Relaxed structures from a DFT study of Si substituting for Mo at the (211) twin boundary in C11b MoSi2

They can include metastable forms and reference structures, such as a clean host or a free molecule. Learned potentials proposed many of the starting structures, and made any amorphous part.

A slab (Mo53Si109), relaxed in r2SCAN with the first 27 atoms held:
162
Lattice="9.3072 3.9741 0 -2.8638 7.9482 0 0 0 37.88" pbc="T T F"
Si 3.594 4.459 16.245
Si -1.418 8.433 16.245
Si 5.742 8.433 16.245
Mo 1.453 3.088 16.674
Mo 3.601 7.062 16.674
Mo 5.749 11.036 16.674
Si 1.408 5.668 17.004
Si 8.568 5.668 17.004
Si 3.556 9.642 17.004
Si 2.414 1.414 18.241
Mo 4.373 2.893 18.238
Si -0.395 4.103 18.222
Si 6.764 4.103 18.222
Si 4.562 5.388 18.241
Mo -0.639 6.867 18.238
Mo 6.521 6.867 18.238
Si 1.752 8.077 18.222
Si 6.71 9.362 18.241
Si 1.387 5.667 19.472
Si 8.547 5.667 19.472
Si 3.535 9.641 19.472
Mo 1.431 3.083 19.799
Mo 3.579 7.056 19.799
Mo 5.727 11.031 19.799
Si 3.576 4.454 20.228
Si -1.435 8.428 20.228
Si 5.724 8.428 20.228
Si 4.789 6.307 6.491
Si 6.949 10.229 6.528
Si 2.827 2.329 6.63
Mo 2.825 4.8 6.978
Mo 4.987 8.784 6.982
Si 0.666 3.507 7.388
Si 7.858 3.457 7.433
Si 2.823 7.466 7.38
Si 0.745 5.986 7.824
Si 2.904 9.95 7.812
Si 7.92 6.027 7.917
Mo 5.788 4.646 8.294
Mo -1.453 4.656 8.297
Mo 0.733 8.611 8.319
Si -1.442 7.256 8.585
Si 3.631 3.254 8.739
Si 5.737 7.194 8.69
Si 1.403 1.787 9.096
Si 3.577 5.762 9.194
Si 5.73 9.738 9.226
Mo 1.423 4.363 9.708
Mo 8.599 4.368 9.717
Mo 3.575 8.33 9.713
Si -0.711 2.971 10.188
Si 6.444 2.959 10.152
Si 1.434 6.928 10.165
Si -0.729 5.529 10.566
Si 6.444 5.51 10.588
Si 1.426 9.476 10.598
Mo 4.305 4.11 11.09
Mo -0.701 8.086 11.093
Mo 6.449 8.083 11.094
Si 2.154 2.707 11.534
Si 4.308 6.682 11.563
Si 6.466 10.662 11.564
Si 0.02 1.281 12.022
Si 2.152 5.25 12.027
Si 4.302 9.223 12.028
Mo 0.005 3.858 12.501
Mo 7.173 3.854 12.488
Mo 2.164 7.824 12.502
Si 5.031 2.457 12.983
Si 0.015 6.437 12.976
Si 7.179 6.432 12.986
Si 5.017 4.996 13.405
Si 0.001 8.97 13.391
Si 7.163 8.973 13.404
Mo 2.876 3.587 13.906
Mo -2.139 7.562 13.914
Mo 5.026 7.561 13.91
Si 0.733 2.195 14.388
Si 2.88 6.167 14.39
Si 5.03 10.142 14.39
Si 0.7 4.724 14.809
Si 7.861 4.723 14.806
Si 2.846 8.696 14.809
Mo 5.726 3.33 15.299
Mo 0.715 7.305 15.3
Mo 7.875 7.304 15.302
Si 3.619 1.927 15.787
Si -1.392 5.903 15.789
Si 5.768 5.902 15.791
Si 3.602 1.923 20.686
Si -1.41 5.897 20.686
Si 5.75 5.897 20.685
Mo 5.707 3.324 21.183
Mo 0.696 7.299 21.182
Mo 7.855 7.299 21.182
Si 0.679 4.716 21.666
Si 7.839 4.716 21.666
Si 2.828 8.69 21.666
Si 0.713 2.186 22.084
Si 2.861 6.16 22.085
Si 5.008 10.134 22.086
Mo 2.853 3.581 22.562
Mo -2.159 7.555 22.563
Mo 5 7.556 22.562
Si 4.993 4.995 23.068
Si -0.02 8.967 23.072
Si 7.139 8.968 23.072
Si 5.009 2.452 23.491
Si -0.002 6.427 23.489
Si 7.157 6.427 23.49
Mo -0.009 3.847 23.985
Mo 7.149 3.846 23.987
Mo 2.138 7.822 23.986
Si -0.013 1.268 24.457
Si 2.136 5.246 24.456
Si 4.282 9.217 24.464
Si 2.135 2.706 24.922
Si 4.283 6.684 24.927
Si 6.43 10.652 24.928
Mo 4.28 4.105 25.371
Mo -0.732 8.077 25.379
Mo 6.43 8.076 25.377
Si -0.727 5.5 25.855
Si 6.433 5.502 25.856
Si 1.42 9.471 25.863
Si -0.727 2.953 26.326
Si 6.43 2.956 26.333
Si 1.423 6.939 26.327
Mo 1.419 4.361 26.787
Mo 8.581 4.351 26.79
Mo 3.568 8.336 26.8
Si 1.408 1.78 27.291
Si 3.561 5.773 27.292
Si 5.7 9.728 27.307
Si 3.571 3.227 27.693
Si -1.452 7.177 27.733
Si 5.715 7.189 27.738
Mo -1.446 4.602 28.165
Mo 5.711 4.618 28.161
Mo 0.681 8.596 28.183
Si 0.693 6.017 28.665
Si 7.86 6.005 28.692
Si 2.822 10.001 28.713
Si 0.711 3.46 29.179
Si 7.881 3.476 29.208
Si 2.852 7.479 29.235
Mo 2.852 4.912 29.548
Mo 0.71 0.9 29.581
Mo 4.996 8.863 29.598
Si 2.886 2.363 29.979
Si -2.14 6.171 30.073
Si 5.017 6.239 30.051
Si 4.947 3.789 30.518
Si -0.115 7.603 30.531
Si 7.133 7.691 30.51
Mo -0.009 5.045 30.898
Mo 7.105 5.077 30.915
Mo 1.987 9.085 30.968
Si 1.978 6.555 31.374
Si 4.08 10.534 31.373
Si -0.08 2.498 31.463
Si 2.134 1.4 32.005
